Computed properties of Ra2SO (Imm2)

Ra2SO was derived from RaO (P63/mmc; itself a constructed crystal) by replacing 50% of the O by S in an ordered pattern.

How was it computed?
Structure relaxed by r2SCAN in our DFT code. Relaxed separately: the hybrid HSE06 (our DFT code) and PBEsol (our DFT code).

Computing times, on virtual CPUs of a shared Intel Xeon server
Method | k-points | One run
r2SCAN (our DFT code) | 6×6×6 | 4.8 min on 2 CPUs
PBEsol (our DFT code) | 6×6×6 | 7.8 min on 1 CPU
r2SCAN+D4 (our DFT code) | 6×6×6 | 3.5 min on 1 CPU
r2SCAN-L (VASP) | 6×6×6 | not given
HISS (our DFT code) | 4×4×4 | 3.3 min on 4 CPUs
HSE06 (our DFT code) | 4×4×4 | 3.6 min on 4 CPUs
One run is the wall time to compute the 8-atom cell from scratch, at fixed geometry with those k-points, plus any analysis of its bands, orbitals and charges, which differs between methods. Semilocal runs correct the energies, forces and stresses of HISS (our DFT code) and HSE06 (our DFT code) for a coarse k-mesh, and a single run's time leaves them out.

Spin-orbit coupling is left out of the properties listed below, though the crystal holds Ra. The formation energy's elemental references include the S8 molecule. The HSE06 k-mesh is coarse, which can put its gap about 0.05 eV off.

Where are the atoms?
The crystal is orthorhombic (Imm2). Its primitive cell in fractional coordinates:
a, b, c = 4.121, 7.542, 8.854 Å; α, β, γ = 115.21°, 103.46°, 90°
S 0.9918 0.9797 0.9836
S 0.2582 0.246 0.5164
O 0.5187 0.4876 0.0374
O 0.7313 0.7002 0.4626
Ra 0.9111 0.294 0.8222
Ra 0.3389 0.7218 0.6778
Ra 0.125 0.7685 0.25
Ra 0.625 0.3022 0.25

What does the calculation predict?
Property | Method and value
Band gap (eV) | r2SCAN gives 2.33, HSE06 gives 2.82, PBEsol gives 1.80
Formation energy (eV/atom) | r2SCAN gives −2.280, HSE06 gives −2.092, PBEsol gives −2.062
Volume per atom (Å³) | r2SCAN gives 30.08, HSE06 gives 29.83, PBEsol gives 28.84
Bulk modulus (GPa) | PBEsol gives 43
Harmonic-mean electron mass (m_e) | r2SCAN gives 0.283, HSE06 gives 0.275
Harmonic-mean hole mass (m_e) | r2SCAN gives 1.03, HSE06 gives 0.98

In r2SCAN the gap is indirect; the valence edge is mainly S p.

What is known of its stability?
At 0 K, r2SCAN finds a vibration that is very soft or unstable. Its r2SCAN energy of mixing from RaO and RaS in the P63/mmc structure is +99 meV/atom.